Relaxed surfaces of CsCuTiSeS2 (Cmcm)

Miller indices refer to the conventional cell with roughly a = 3.6 Å, b = 15.6 Å, c = 9.8 Å. A slab's termination, or an adsorbate's site, needn't be the most stable one. Unless it was free, the lattice is the bulk crystal's, which may come from another functional.

A (132) slab (10 Cs, 10 Cu, 20 S, 10 Se and 10 Ti atoms), relaxed in r2SCAN+rVV10 with the first 18 atoms held:
60
Lattice="9.5566 0 0 4.1758 11.4175 0 0 0 28.1548" pbc="T T F"
Cs 3.161 5.057 12.136
Se 6.66 4.943 12.323
S 7.182 8.387 12.258
S 9.844 6.615 13.35
Se 10.365 10.06 13.285
Cs 4.307 9.945 13.471
S 7.756 1.705 13.841
Cu 8.056 9.74 13.806
Ti 5.381 1.009 14.077
Ti 7.469 6.718 14.077
S 3.006 0.313 14.314
Cu 6.882 3.697 14.349
Cs 10.63 3.491 14.684
S 5.094 6.821 14.805
Se 4.572 3.376 14.87
Se 8.277 8.493 15.832
S 7.756 5.049 15.897
Cs 11.776 8.379 16.018
Se 10.196 2.461 7.548
S 12.11 8.533 7.604
Cs 4.323 1.939 7.667
S 2.854 4.801 8.915
Cu 11.456 6.827 9.019
Cu 8.543 1.973 9.058
Ti 10.264 4.21 9.201
Cs 5.612 6.908 9.157
S 6.865 3.361 9.345
Se 9.069 6.361 9.426
Ti 11.463 9.521 9.444
S 9.19 9.855 9.758
Se 8.324 0.088 10.451
Cs 2.229 0.346 10.737
S 11.895 8 11.067
Cu 10.171 11.317 11.201
S 9.866 3.244 11.329
Ti 7.305 2.674 11.437
Cu 8.984 5.332 11.644
Ti 9.509 8.328 11.732
S 5.057 1.823 11.789
S 5.705 0.195 16.366
Ti 5.428 5.109 16.423
Cu 5.953 8.104 16.51
Ti 7.632 10.762 16.717
S 5.072 10.192 16.825
Cu 4.766 2.119 16.954
S 3.042 5.436 17.088
Cs 8.532 1.672 17.418
Se 2.437 1.931 17.704
S 5.747 3.582 18.397
Ti 3.474 3.915 18.711
Se 5.868 7.075 18.728
S 8.072 10.075 18.809
Cs 9.325 6.528 18.998
Ti 4.673 9.226 18.954
Cu 2.219 0.045 19.096
Cu 3.482 6.609 19.136
S 12.083 8.635 19.239
Cs 6.439 0.08 20.488
S 2.828 4.903 20.551
Se 4.741 10.975 20.607

A (150) slab (10 Cs, 10 Cu, 20 S, 10 Se and 10 Ti atoms), relaxed in r2SCAN+rVV10 with the first 18 atoms held:
60
Lattice="9.7257 0 0 0 12.0223 0 0 0 27.42" pbc="T T F"
Cs 7.294 5.785 11.88
Cu 2.431 0.789 12.099
Se 2.431 10.422 12.081
Cu 7.294 0.062 12.944
Se 7.294 2.451 12.962
Cs 2.431 7.087 13.163
Ti 0 1.808 13.71
Ti 4.863 1.808 13.71
S 0.469 4.249 13.667
S 4.394 4.249 13.667
S 5.332 11.39 13.753
S 9.257 11.39 13.753
Cs 7.294 8.552 14.257
Se 2.431 1.166 14.458
Cu 2.431 3.555 14.476
Cu 7.294 2.828 15.321
Se 7.294 5.217 15.339
Cs 2.431 9.853 15.54
Se 7.294 8.997 8.232
Cs 2.431 1.164 8.252
Cu 7.294 6.726 8.67
S 0.446 10.653 8.971
S 4.417 10.653 8.971
S 5.306 5.925 9.051
S 9.283 5.925 9.051
Se 2.431 7.625 9.203
Cs 7.294 2.891 9.321
Ti 4.953 8.209 9.297
Ti 9.636 8.209 9.297
Cu 2.431 9.956 9.754
Cs 2.431 4.393 10.622
Cu 7.294 9.277 10.603
Se 7.294 11.671 10.581
S 0.488 1.51 11.257
S 4.374 1.51 11.257
Ti 0.038 11.15 11.29
Ti 4.825 11.15 11.29
S 5.338 8.624 11.524
S 9.251 8.624 11.524
S 0.475 7.014 15.896
S 4.388 7.014 15.896
Ti 4.901 4.489 16.13
Ti 9.688 4.489 16.13
S 5.351 2.106 16.163
S 9.237 2.106 16.163
Se 2.431 3.968 16.839
Cu 2.431 6.362 16.817
Cs 7.294 11.246 16.798
Cu 7.294 5.683 17.666
Cs 2.431 0.726 18.099
Ti 0.09 7.43 18.123
Ti 4.773 7.43 18.123
Se 7.294 8.014 18.217
S 5.309 4.986 18.449
S 9.28 4.986 18.449
S 0.443 9.713 18.369
S 4.42 9.713 18.369
Cu 2.431 8.913 18.75
Cs 7.294 2.452 19.168
Se 2.431 6.642 19.188

A (130) slab (8 Cs, 8 Cu, 16 S, 8 Se and 8 Ti atoms), relaxed in r2SCAN+rVV10 with the first 20 atoms held:
48
Lattice="9.5566 0 0 0 9.7257 0 0 0 27.7036" pbc="T T F"
S 5.668 5.332 11.791
Se 2.484 7.294 11.792
S 5.668 9.257 11.791
Ti 3.293 0 12.357
Ti 3.293 4.863 12.357
S 0.918 0.469 12.923
Se 4.101 2.431 12.921
S 0.918 4.394 12.923
Cs 7.6 2.431 13.14
Cu 1.792 2.431 13.533
Cu 2.706 7.294 14.171
Cs 6.454 7.294 14.564
S 3.58 5.332 14.781
Se 0.396 7.294 14.782
S 3.58 9.257 14.781
Ti 1.205 0 15.347
Ti 1.205 4.863 15.347
S 8.387 0.469 15.913
Se 2.014 2.431 15.912
S 8.387 4.394 15.913
Cs 1.058 7.294 8.27
Se 4.498 7.294 8.709
Cu 6.811 7.294 8.658
S 7.644 5.299 8.812
S 7.644 9.289 8.812
Se 6.02 2.431 9.358
Ti 5.479 4.919 9.552
Ti 5.479 9.669 9.552
Cs 0.131 2.431 9.717
S 3.031 0.441 9.953
S 3.031 4.422 9.953
Cu 3.89 2.431 10.532
Cu 4.776 7.294 11.102
Cs 8.632 7.294 11.564
Cs 5.423 2.431 16.139
Cu 9.279 2.431 16.602
Cu 0.608 7.294 17.172
S 1.467 5.303 17.751
S 1.467 9.285 17.751
Cs 4.367 7.294 17.986
Ti 8.575 0.056 18.152
Ti 8.575 4.806 18.152
Se 8.034 7.294 18.346
S 6.411 0.436 18.891
S 6.411 4.426 18.891
Se 0 2.431 18.995
Cu 7.244 2.431 19.046
Cs 3.44 2.431 19.434

A (113) slab (10 Cs, 10 Cu, 20 S, 10 Se and 10 Ti atoms), relaxed in r2SCAN+rVV10 with the first 22 atoms held:
60
Lattice="8.0451 0 0 2.4802 14.4276 0 0 0 29.0041" pbc="T T F"
Ti 6.392 1.308 12.531
Cu 6.262 4.353 13.045
Se 7.085 11.638 12.979
S 9.213 8.566 13.126
S 10.039 13.836 13.63
Cs 2.637 3.593 13.738
Ti 7.218 7.21 13.729
Cs 3.755 10.828 13.719
S 4.397 0.584 13.827
S 5.224 5.854 14.332
Cu 8.175 10.068 14.412
Se 7.352 2.782 14.478
Ti 8.045 13.112 14.926
Cu 5.435 1.729 15.439
Se 6.258 9.014 15.374
S 8.386 5.943 15.52
S 9.213 11.213 16.025
Cs 1.81 0.969 16.133
Ti 6.392 4.586 16.123
Cs 2.928 8.204 16.114
S 6.051 12.388 16.221
S 4.397 3.23 16.726
S 7.938 11.876 7.608
Se 7.468 3.107 8.197
Cs 5.209 9.398 8.273
S 3.031 13.945 8.35
Cs 3.036 2.375 8.526
Cu 8.654 10.343 8.919
Ti 9.279 12.893 9.104
S 5.664 5.87 9.177
Cu 7.493 1.13 9.516
Se 8.81 8.162 9.514
Ti 6.754 4.179 10.191
Se 5.428 0.034 10.385
Cu 6.962 7.042 10.588
S 9.939 11.26 10.675
Cs 4.656 13.652 11.339
S 8.306 1.986 11.435
Cs 3.344 6.536 11.385
S 5.045 3.21 11.512
Ti 8.101 9.585 11.468
Se 8.127 5.393 11.924
S 6.03 8.589 11.902
Cu 8.895 12.857 11.95
Cu 7.305 7.396 16.736
Se 6.589 0.127 16.886
Ti 7.303 10.763 17.556
Se 5.3 6.382 17.708
Cu 7.091 13.569 17.938
Ti 5.534 1.88 18.152
S 7.352 3.388 18.315
S 8.438 8.583 18.297
S 5.305 9.833 18.848
S 3.867 0.888 19.241
Ti 6.47 7.934 19.242
Cs 3.61 12.688 19.222
Cu 6.602 5.191 19.3
Se 8.099 11.958 19.386
Cs 2.058 5.453 19.467
S 6.956 6.588 20.972

A (112) slab (8 Cs, 8 Cu, 16 S, 8 Se and 8 Ti atoms), relaxed in r2SCAN+rVV10 with the first 18 atoms held:
48
Lattice="8.0451 0 0 1.6534 12.0442 0 0 0 28.2148" pbc="T T F"
Cs 2.102 1.184 11.945
Cu 6.262 6.748 12.571
Ti 6.392 3.663 12.673
Ti 7.218 9.685 12.673
Cu 6.521 0.577 12.775
Cs 2.637 6.142 13.402
S 5.224 8.476 13.534
Se 6.258 11.78 13.927
S 7.559 2.019 14.128
S 4.397 3.211 14.087
Se 7.352 5.494 14.288
S 8.386 8.799 14.681
Cs 2.928 11.133 14.813
Cu 5.435 4.653 15.44
Ti 5.565 1.567 15.542
Ti 6.392 7.589 15.542
Cu 7.348 10.526 15.644
Cs 1.81 4.046 16.27
Se 7.421 4.257 8.062
Cs 3.117 4.194 8.632
S 5.544 7.122 8.601
S 7.931 0.441 8.779
Cs 2.97 9.256 9.28
Cu 7.332 2.478 9.644
Ti 6.84 5.748 9.868
Cu 6.553 8.471 9.987
Ti 8.024 11.879 10.223
S 6.113 10.525 10.492
Se 5.357 1.87 10.985
Se 8.233 7.432 11.206
S 8.251 3.923 11.306
S 5.075 5.232 11.362
S 9.243 10.848 11.906
S 4.367 6.426 16.309
S 3.706 1.307 16.909
S 8.535 12.042 16.852
Se 5.377 9.842 17.009
Se 6.6 3.361 17.23
S 7.497 6.749 17.722
Ti 5.586 5.395 17.992
Cu 7.057 8.804 18.228
Ti 6.77 11.527 18.346
Cu 4.625 2.752 18.571
Cs 2.595 8.019 18.935
S 4.026 4.789 19.436
Cs 0.794 1.037 19.583
S 8.066 10.152 19.614
Se 4.536 0.973 20.153

A (133) slab (10 Cs, 10 Cu, 20 S, 10 Se and 10 Ti atoms), relaxed in r2SCAN+rVV10 with the first 25 atoms held:
60
Lattice="9.5566 0 0 -3.2929 13.2315 0 0 0 28.9692" pbc="T T F"
Cu 0.587 10.166 12.167
S 7.182 7.11 12.586
S 7.756 0.248 12.853
S -0.287 12.022 13.05
Ti 2.088 12.751 12.951
S 0.287 5.16 13.317
Cu 6.882 2.104 13.735
Se 0.809 8.553 13.916
Cs 1.073 1.837 14.024
Ti 7.469 5.121 14.05
Cs 4.307 8.405 14.077
Se 4.572 1.689 14.185
Cu -1.501 8.139 14.365
S 5.094 5.082 14.784
Ti 0 10.723 15.149
S 2.375 11.451 15.051
S -2.375 9.995 15.248
S 7.756 3.133 15.515
Cu 4.794 0.076 15.934
Se -1.279 6.526 16.114
Ti 5.381 3.094 16.248
Cs 5.249 13.041 16.222
Cs 2.22 6.377 16.275
Se -0.809 12.893 16.383
Cu 5.968 6.111 16.563
S 1.804 10.499 8.179
Cs -0.945 12.717 9.028
Se 4.728 13.045 9.114
Cu 2.742 11.882 9.724
Ti 1.637 9.213 9.951
S -0.592 9.175 10.542
S 1.825 6.959 10.588
S 0.319 2.159 10.739
S 5.117 0.525 10.875
Ti 7.703 1.425 10.873
Cs 3.254 3.96 11.382
Se 2.899 10.434 11.68
Cs 6.312 10.823 11.743
Se 6.65 3.641 11.803
Cu -0.609 3.82 11.841
Ti -0.042 7.264 12.064
S 2.911 2.93 17.256
S 5.037 8.054 17.334
S 0.27 9.559 17.345
Ti -2.076 8.986 17.57
S 5.828 1.087 17.661
Ti 3.609 0.863 18.165
Cu -0.62 11.414 18.326
Se 6.1 4.564 18.447
Cu 3.819 4.398 18.56
Cs 3.16 10.859 18.732
Se 6.623 11.019 18.709
Cs -0.077 4.261 18.762
Ti 5.024 6.835 19.314
S 7.664 7.47 19.371
S 2.851 6.087 19.536
S 0.23 12.773 19.94
Cu 6.437 9.165 20.049
Cs 0.89 8.632 20.958
Se 4.658 8.35 21.225

A (133) slab (16 Cs, 16 Cu, 32 S, 16 Se and 16 Ti atoms), relaxed in r2SCAN+rVV10 with the first 25 atoms held:
96
Lattice="9.5566 0 0 -3.2929 13.2315 0 0 0 35.5635" pbc="T T F"
S 7.756 3.133 15.515
Cu 4.794 0.076 15.934
Se -1.279 6.526 16.114
Ti 5.381 3.094 16.248
Cs 5.249 13.041 16.222
Cs 2.22 6.377 16.275
Se -0.809 12.893 16.383
Cu 5.968 6.111 16.563
S 3.006 3.054 16.982
S 0.287 9.424 17.249
Ti -2.088 8.696 17.348
S 5.094 7.967 17.446
S 5.668 1.105 17.713
Cu -0.587 11.28 18.132
Se 6.189 4.498 18.312
Ti 3.293 1.066 18.447
Cs 3.161 11.014 18.42
Cs 0.132 4.35 18.473
Se 6.66 10.866 18.581
Cu 3.88 4.083 18.762
S 0.918 1.027 19.18
S -1.801 7.396 19.447
Ti 5.381 6.668 19.546
S 3.006 5.94 19.644
S 0.287 12.309 19.911
S 1.756 10.544 8.222
Cs -1.036 12.703 8.981
Se 4.69 13.047 9.153
Cu 2.686 11.911 9.784
Ti 1.564 9.288 10.011
S 1.871 7.05 10.601
S -0.655 9.195 10.596
S 5.007 0.573 10.825
S 0.448 1.974 10.929
Ti 7.816 1.341 10.997
Cs 3.306 3.998 11.369
Se 6.728 3.562 11.657
Cs 6.239 10.855 11.727
Cu -0.544 3.722 11.849
Se 2.774 10.502 11.761
Ti -0.007 7.292 12.081
Cu 0.413 10.188 12.307
S 7.197 7.022 12.536
Ti 1.949 12.828 12.817
S 7.694 0.151 13.015
S -0.381 12.057 13.139
S 0.323 5.172 13.221
Cu 6.904 2.19 13.649
Cs 4.378 8.373 13.994
Se 0.813 8.513 13.969
Ti 7.522 5.161 14.11
Se 4.598 1.74 14.164
Cs 1.197 1.921 14.164
Cu -1.556 8.092 14.333
S 5.142 5.082 14.745
S 2.337 11.413 15.097
S -2.365 9.956 15.248
Ti 0.043 10.861 15.232
Cu 6.876 9.251 20.352
Se 4.115 2.465 20.507
Cs 7.594 2.296 20.644
Cs 1.053 9.011 20.654
Ti -2.036 12.409 20.749
Se 4.566 8.909 20.792
Cu 1.808 2.033 20.975
S 5.07 12.235 21.423
S 5.685 5.321 21.599
Ti 3.281 4.521 21.707
S 0.959 3.917 21.843
S -1.815 10.283 22.152
Cu 4.942 7.227 22.413
Cs 5.361 0.205 22.746
Se 1.956 0.406 22.744
Cs -0.962 6.697 22.698
Ti 5.45 10.299 22.765
Se 2.581 6.802 22.932
Cu 9.183 0 23.258
S 8.341 2.014 23.919
S 3.579 3.496 23.932
S 2.928 10.075 23.865
Ti 1.227 2.96 24.231
S 5.913 8.25 24.18
Ti 3.694 8.014 24.691
Cu 2.693 5.362 24.917
Cu 3.753 11.606 25.152
Se 6.045 11.776 25.177
Cs 6.465 4.803 25.333
Se 0.39 4.963 25.388
Cs -0.114 11.307 25.404
Ti 8.21 0.77 25.9
S 6.023 0.106 26.005
S 1.468 1.444 25.954
S 3.593 6.727 26.496
Cu 0.154 3.055 26.679
Cs 4.188 2.632 27.578
Se 7.938 2.225 27.856

A (132) slab (10 Cs, 10 Cu, 20 S, 10 Se and 10 Ti atoms), relaxed in r2SCAN+rVV10 with the first 26 atoms held:
60
Lattice="9.5566 0 0 4.1758 11.4175 0 0 0 30.2086" pbc="T T F"
Ti 5.381 1.009 12.557
Ti 7.469 6.718 12.557
S 3.006 0.313 12.794
Cu 6.882 3.697 12.829
Cs 10.63 3.491 13.163
Se 4.572 3.376 13.35
S 5.094 6.821 13.285
Se 8.277 8.493 14.312
S 7.756 5.049 14.377
Cs 11.776 8.379 14.498
Cu 5.968 8.173 14.832
S 5.668 0.139 14.868
Ti 5.381 5.152 15.104
Ti 7.469 10.86 15.104
S 5.094 10.165 15.341
Cu 4.794 2.13 15.376
Cs 8.542 1.924 15.711
S 3.006 5.254 15.832
Se 2.484 1.81 15.897
S 5.668 3.482 16.924
Se 6.189 6.927 16.859
Cs 9.688 6.812 17.045
Cu 3.88 6.607 17.38
S 7.756 9.99 17.415
Ti 3.293 3.585 17.652
Ti 5.381 9.294 17.652
S 9.564 9.333 8.332
Cs 2.48 0.211 8.884
Se 8.28 0.427 8.912
Cu 10.367 11.008 9.638
S 9.925 3.134 9.896
Cs 3.296 5.04 10.212
S 5.253 1.662 10.295
Ti 7.784 2.34 10.273
Ti 9.284 8.498 10.335
Cu 8.958 4.96 10.589
Se 6.678 4.832 10.698
S 7.029 8.42 10.785
S 9.904 6.616 11.628
Cs 4.293 10.18 11.828
Se 10.369 10.021 11.861
Cu 7.978 9.744 12.336
S 7.817 1.641 12.498
S 12.501 8.663 17.711
Cu 2.783 0.559 17.872
Se 0.392 0.282 18.347
Cs 6.469 0.123 18.38
S 10.415 3.687 18.58
S 3.733 1.883 19.424
Se 4.083 5.471 19.511
Cu 11.36 5.343 19.62
Ti 1.477 1.805 19.873
Ti 2.977 7.963 19.936
S 5.509 8.642 19.913
Cs 7.465 5.263 19.997
S 10.393 7.169 20.312
Cu 4.571 10.712 20.571
Se 12.038 9.876 21.296
Cs 8.281 10.092 21.324
S 1.198 0.97 21.877

A (011) slab (6 Cs, 6 Cu, 12 S, 6 Se and 6 Ti atoms), relaxed in r2SCAN+rVV10 with the first 14 atoms held:
36
Lattice="3.6472 0 0 0 18.444 0 0 0 29.3634" pbc="T T F"
Cu 1.824 11.56 12.322
Cu 0 3.285 12.91
Se 0 12.871 13.136
S 1.824 9.619 13.427
S 0 18.347 14.224
Cs 1.824 6.087 14.649
Ti 1.824 1.529 14.682
Ti 0 10.751 14.682
Cs 1.824 15.415 14.715
S 0 3.156 15.139
S 1.824 11.883 15.936
Se 0 8.631 16.228
Cu 0 18.218 16.454
Cu 1.824 9.943 17.042
Cu 0 4.869 8.465
Se 1.824 6.209 8.742
S 0 2.905 9.346
S 1.824 11.72 10.066
Ti 1.824 4.175 10.408
Cs 0 8.625 10.56
S 1.824 14.867 10.621
Cs 0 17.88 10.578
Ti 0 13.253 10.757
S 0 5.242 11.791
Se 1.824 1.98 12.11
Se 1.824 1.078 17.253
S 0 16.26 17.572
Ti 0 8.249 18.606
S 1.824 6.636 18.742
Cs 0 3.623 18.785
Cs 0 12.878 18.804
Ti 1.824 17.328 18.956
S 1.824 9.783 19.298
S 0 0.153 20.017
Se 1.824 15.294 20.621
Cu 0 16.634 20.898

A (110) slab (6 Cs, 6 Cu, 12 S, 6 Se and 6 Ti atoms), relaxed in r2SCAN+rVV10 with the first 14 atoms held:
36
Lattice="8.0451 0 0 0 9.7257 0 0 0 26.7841" pbc="T T F"
Cu 6.262 2.431 11.49
Cu 7.348 7.294 11.742
S 0.341 5.332 11.984
S 0.341 9.257 11.984
Cs 2.637 2.431 12.518
Se 5.431 7.294 13.168
Ti 6.392 0 13.392
Ti 6.392 4.863 13.392
Se 7.352 2.431 13.616
Cs 2.102 7.294 14.266
S 4.397 0.469 14.8
S 4.397 4.394 14.8
Cu 5.435 2.431 15.042
Cu 6.521 7.294 15.295
S 1.019 5.27 8.504
S 1.019 9.318 8.504
Cs 3.178 2.431 8.573
Cu 0.247 7.294 8.618
Se 7.593 2.431 9.446
Se 6.191 7.294 9.586
Ti 7.353 4.947 9.967
Ti 7.353 9.642 9.967
Cs 2.996 7.294 10.548
S 5.196 0.455 11.293
S 5.196 4.408 11.293
S 7.588 5.318 15.492
S 7.588 9.271 15.492
Cs 1.742 2.431 16.237
Ti 5.431 0.084 16.817
Ti 5.431 4.779 16.817
Se 6.593 2.431 17.198
Se 5.191 7.294 17.338
Cu 4.492 2.431 18.166
Cs 1.56 7.294 18.211
S 3.72 0.407 18.28
S 3.72 4.456 18.28

A (112) slab (8 Cs, 8 Cu, 16 S, 8 Se and 8 Ti atoms), relaxed in r2SCAN+rVV10 with the first 16 atoms held:
48
Lattice="8.0451 0 0 1.6534 12.0442 0 0 0 27.8126" pbc="T T F"
Cu 6.262 6.748 12.37
Ti 6.392 3.663 12.472
Ti 7.218 9.685 12.472
Cu 6.521 0.577 12.574
Cs 2.637 6.142 13.201
S 5.224 8.476 13.333
Se 6.258 11.78 13.726
S 7.559 2.019 13.927
S 4.397 3.211 13.886
Se 7.352 5.494 14.087
S 8.386 8.799 14.48
Cs 2.928 11.133 14.612
Cu 5.435 4.653 15.238
Ti 5.565 1.567 15.341
Ti 6.392 7.589 15.341
Cu 7.348 10.526 15.443
Se 8.032 10.521 7.825
S 7.062 4.549 7.988
Cs 3.298 3.524 8.365
S 0.596 0.935 8.852
Cs 3.277 9.326 9.036
Cu 7.522 2.784 9.429
Cu 7.436 9.276 9.656
Ti 8.478 11.97 9.716
Ti 7.225 5.439 9.996
Se 5.542 1.847 10.655
S 6.008 10.551 10.705
Se 8.248 7.499 10.885
S 5.177 5.282 11.027
S 8.47 3.955 11.202
S 9.311 10.878 11.645
Cs 2.278 1.229 11.742
Cs 1.634 4.001 16.071
S 4.299 6.396 16.167
S 3.487 1.276 16.611
S 8.433 11.992 16.785
Se 5.362 9.776 16.928
S 7.602 6.724 17.108
Se 6.415 3.383 17.158
Ti 6.385 11.835 17.817
Ti 5.132 5.305 18.097
Cu 6.174 7.998 18.157
Cu 4.435 2.446 18.384
Cs 2.288 7.948 18.777
S 3.315 4.295 18.96
Cs 0.613 1.706 19.447
S 4.894 0.681 19.824
Se 5.578 6.753 19.987

A (113) slab (10 Cs, 10 Cu, 20 S, 10 Se and 10 Ti atoms), relaxed in r2SCAN+rVV10 with the first 23 atoms held:
60
Lattice="8.0451 0 0 2.4802 14.4276 0 0 0 28.9385" pbc="T T F"
Ti 8.045 6.556 12.466
Se 6.258 2.458 12.914
Cu 7.916 9.6 12.979
S 2.821 13.814 13.06
S 1.168 4.656 13.565
Cs 2.928 1.648 13.653
Cs 4.29 8.841 13.673
Ti 8.872 12.458 13.663
S 6.051 5.832 13.761
Cu 7.348 0.888 14.347
S 6.877 11.102 14.266
Se 9.006 8.03 14.412
Ti 7.218 3.932 14.86
Se 7.911 14.262 15.308
Cu 7.089 6.977 15.374
S 1.994 11.19 15.455
S 8.386 2.033 15.959
Cs 4.582 13.452 16.048
Cs 3.463 6.217 16.067
Ti 8.045 9.834 16.058
S 5.224 3.208 16.156
S 6.051 8.478 16.661
Cu 9.001 12.692 16.741
S 7.04 2.626 7.476
S 2.229 4.637 8.199
Cs 3.947 1.006 8.51
Cs 4.778 7.484 8.498
Cu 7.78 1.058 8.73
S 7.918 10.597 8.788
Ti 8.405 3.618 8.957
Se 2.619 13.381 9.437
Cu 1.201 6.031 9.565
Se 7.108 5.245 10.245
Cu 8.782 12.134 10.259
Ti 8.635 9.28 10.433
S 1.055 2.071 10.547
S 2.073 7.504 10.859
Cs 5.184 11.661 11.117
Ti 7.302 0.374 11.38
Cs 3.852 4.558 11.415
S 6.744 8.445 11.436
S 7.747 13.725 11.609
Cu 8.098 3.647 11.862
Se 9.83 10.696 11.959
Se 8.23 5.411 16.871
Ti 6.46 1.559 17.564
S 9.263 8.815 17.729
Se 7.012 11.603 17.685
Cu 6.249 4.381 17.801
S 10.146 13.879 18.247
Ti 7.046 7.151 18.289
S 4.547 0.608 18.83
S 5.209 6.036 18.935
Cs 2.733 3.44 19.174
Ti 8.224 13.116 19.215
Se 7.241 2.827 19.334
Cu 8.246 10.179 19.271
Cs 4.024 9.797 19.746
Se 7.494 8.221 20.391
S 8.788 11.722 20.849

A (152) slab (10 Cs, 10 Cu, 20 S, 10 Se and 10 Ti atoms), relaxed in r2SCAN+rVV10 with the first 26 atoms held:
60
Lattice="12.0223 0 0 5.5322 10.8255 0 0 0 28.8583" pbc="T T F"
Ti 3.724 1.237 12.294
Ti 6.49 6.65 12.294
S 6.165 1.639 12.538
S 4.049 7.09 12.461
Se 3.081 3.75 12.689
Cu 5.47 3.758 12.673
Cs 13.233 9.074 12.87
Cs 9.003 3.181 13.853
Cu 4.744 8.498 14.049
Se 7.133 8.506 14.033
S 16.071 10.616 14.185
S 6.165 5.166 14.262
Ti 0.958 0.193 14.429
Ti 3.724 5.606 14.429
S 13.305 6.046 14.597
S 3.399 0.595 14.673
Cu 2.704 2.714 14.809
Se 12.337 2.706 14.825
Cs 10.467 8.03 15.006
Cs 6.237 2.137 15.988
Se 4.367 7.462 16.169
Cu 14 7.454 16.185
S 13.305 9.572 16.321
S 3.399 4.122 16.397
Ti 12.98 4.562 16.565
Ti 15.746 9.975 16.565
Cs 7.677 10.65 7.938
S 10.009 8.234 8.565
Se 7.198 0.09 9.24
Cu 10.621 10.074 9.777
S 4.116 1.527 9.995
S 6.733 8.206 10.325
Ti 6.648 2.182 10.362
Se 5.745 4.705 10.427
S 8.917 2.683 10.456
Ti 9.004 7.892 10.49
Cs 15.986 10.366 10.607
Cu 7.995 4.623 10.852
Cs 11.99 4.277 11.295
Cu 7.452 9.599 11.942
S 9.011 6.14 12.035
Se 9.913 9.514 12.018
S 1.27 0.87 12.06
Se 9.557 1.698 16.841
S 10.459 5.071 16.823
S 6.178 10.342 16.798
Cu 12.018 1.612 16.916
Cs 7.48 6.934 17.563
Cu 11.476 6.589 18.006
Cs 3.484 0.846 18.252
Ti 10.466 3.32 18.368
Se 13.725 6.506 18.431
S 10.553 8.529 18.402
S 12.738 3.005 18.534
Ti 12.823 9.03 18.496
S 15.354 9.684 18.863
Cu 8.849 1.138 19.082
Se 6.74 0.296 19.618
S 9.461 2.977 20.293
Cs 11.793 0.562 20.92

A (152) slab (16 Cs, 16 Cu, 32 S, 16 Se and 16 Ti atoms), relaxed in r2SCAN+rVV10 with the first 24 atoms held:
96
Lattice="12.0223 0 0 5.5322 10.8255 0 0 0 35.2651" pbc="T T F"
Cs 6.237 2.137 15.988
Se 4.367 7.462 16.169
Cu 14 7.454 16.185
S 13.305 9.572 16.321
S 3.399 4.122 16.397
Ti 12.98 4.562 16.565
Ti 15.746 9.975 16.565
S 10.539 5.002 16.732
S 6.165 10.377 16.809
Cu 11.96 1.67 16.945
Se 9.571 1.662 16.961
Cs 7.701 6.986 17.141
Cs 3.471 1.093 18.124
Cu 11.234 6.41 18.321
Se 13.623 6.418 18.305
S 12.655 3.078 18.533
S 10.539 8.528 18.456
Ti 10.214 3.518 18.7
Ti 12.98 8.931 18.7
S 7.773 3.958 18.868
S 15.421 9.333 18.944
Se 6.805 0.618 19.096
Cu 9.194 0.626 19.08
Cs 4.935 5.942 19.277
Cs 9.027 10.156 7.885
S 10.381 7.035 9.053
Se 12.675 10.544 9.415
Cu 11.186 8.882 9.929
S 4.17 1.719 10.023
S 8.749 2.53 10.33
S 6.828 8.035 10.327
Cs 16.115 10.254 10.411
Ti 6.518 1.852 10.483
Se 5.681 4.715 10.464
Ti 9.017 7.52 10.768
Cu 7.928 4.445 10.956
Cs 11.892 4.329 11.093
Se 9.932 9.442 11.856
Cu 7.472 9.559 11.879
S 1.251 0.825 12.032
Ti 6.264 6.346 12.216
Ti 3.586 1.384 12.298
S 8.818 5.901 12.364
S 4.01 7.093 12.454
Cu 5.483 3.662 12.609
Se 3.05 3.755 12.642
S 6.117 1.491 12.717
Cs 13.333 9.169 12.832
Cs 9.142 2.933 13.829
Cu 4.753 8.484 14.033
Se 7.134 8.501 14.033
S 6.095 5.084 14.235
S 16.096 10.601 14.17
Ti 0.985 0.032 14.391
Ti 3.649 5.668 14.506
S 3.394 0.596 14.643
S 13.304 6.078 14.57
Cu 2.731 2.734 14.78
Se 12.368 2.774 14.824
Cs 10.483 8.046 15.016
Cs 0.688 0.033 20.25
Se 10.826 5.306 20.442
Cu 8.441 5.346 20.485
S 7.778 7.484 20.622
S 9.89 2.001 20.695
Ti 7.523 2.412 20.759
Ti 10.187 8.047 20.874
S 5.077 2.995 21.03
S 12.63 8.305 21.095
Se 9.57 10.404 21.232
Cu 11.951 10.421 21.232
Cs 14.052 5.147 21.436
Cs 15.393 9.736 22.433
S 5.055 6.589 22.548
Se 8.122 4.325 22.623
Cu 5.689 4.418 22.656
S 7.162 0.987 22.811
S 2.354 2.178 22.901
Ti 4.908 1.734 23.049
Ti 7.586 6.695 22.967
S 9.921 7.255 23.233
Cu 9.232 9.347 23.386
Se 6.772 9.464 23.409
Cs 11.302 3.751 24.172
Cu 3.243 3.635 24.309
Ti 2.154 0.56 24.497
Se 5.491 3.364 24.801
Ti 4.654 6.227 24.782
S 4.344 0.045 24.938
S 14.445 5.55 24.935
Cs 12.611 8.652 24.854
S 7.002 6.361 25.242
Cu 5.519 10.023 25.336
Se 16.052 8.362 25.851
S 0.791 1.044 26.212
Cs 7.677 8.75 27.381
